Relaxed crystal structures

Tl2Pd3S4 (Fmmm), relaxed in r2SCAN:
{"group": "Fmmm", "cell": {"a": 6.149, "b": 10.826, "c": 12.276}, "sites": [["Tl", "8i", 0, 0, 0.3516], ["Pd", "4a", 0, 0, 0], ["Pd", "8e", 0.25, 0.25, 0], ["S", "16m", 0, 0.1644, 0.1251]]}

Rb2Ni3S4 (Fmmm), relaxed in r2SCAN:
{"group": "Fmmm", "cell": {"a": 5.865, "b": 9.934, "c": 13.805}, "sites": [["Rb", "8i", 0, 0, 0.3382], ["Ni", "4a", 0, 0, 0], ["Ni", "8e", 0.25, 0.25, 0], ["S", "16m", 0, 0.1677, 0.1037]]}

Cs2Ni3S4 (P63/mmc), relaxed in r2SCAN:
{"group": "P6_3/mmc", "cell": {"a": 5.845, "c": 15.273}, "sites": [["Cs", "4f", "1/3", "2/3", 0.0892], ["Ni", "6h", 0.8335, 0.667, 0.25], ["S", "4e", 0, 0, 0.1572], ["S", "4f", "1/3", "2/3", 0.6569]]}

Mo3Se2S4 (C2/c), relaxed in r2SCAN:
{"group": "C2/c", "cell": {"a": 9.677, "b": 5.588, "c": 13.327, "beta": 90.66}, "sites": [["Mo", "4e", 0, 0.6689, 0.25], ["Mo", "8f", 0.1649, 0.1741, 0.2502], ["S", "8f", -0.0016, 0.339, 0.134], ["S", "8f", 0.3315, 0.3387, 0.1368], ["Se", "8f", 0.6644, 0.3393, 0.1218]]}

Ti3Se2S4 (C2/m), relaxed in r2SCAN:
{"group": "C2/m", "cell": {"a": 6.013, "b": 10.413, "c": 6.137, "beta": 89.15}, "sites": [["Ti", "2a", 0, 0, 0], ["Ti", "4g", 0, 0.3292, 0], ["Se", "4i", 0.3321, 0, 0.2536], ["S", "8j", 0.3286, 0.3347, 0.2249]]}

Fe3Se2S4 (P21/c), relaxed in r2SCAN:
{"group": "P2_1/n", "cell": {"a": 4.558, "b": 5.526, "c": 10.345, "beta": 89.94}, "sites": [["Fe", "2a", 0, 0, 0], ["Fe", "4e", -0.0096, -0.0071, 0.3372], ["S", "4e", 0.2038, 0.3757, -0.001], ["Se", "4e", 0.2013, 0.3717, 0.3334], ["S", "4e", 0.2137, 0.3759, 0.6671]]}

Li2Mo3S4 (R-3), relaxed in B3LYP:
{"group": "R-3", "cell": {"a": 9.978, "c": 10.807}, "sites": [["Li", "3a", 0, 0, 0], ["Li", "9d", 0.5, 0, 0.5], ["Mo", "18f", 0.0145, 0.1599, 0.401], ["S", "18f", 0.3039, 0.2743, 0.4015], ["S", "6c", 0, 0, 0.2179]]}

Cs2Ni3S4 (Fddd), relaxed in r2SCAN:
{"group": "Fddd", "origin": 1, "cell": {"a": 5.825, "b": 10.198, "c": 29.794}, "sites": [["Cs", "16g", 0, 0, 0.0812], ["Ni", "8b", 0, 0, 0.5], ["Ni", "16g", 0, 0, 0.2502], ["S", "32h", 0.0012, 0.3339, 0.0476]]}
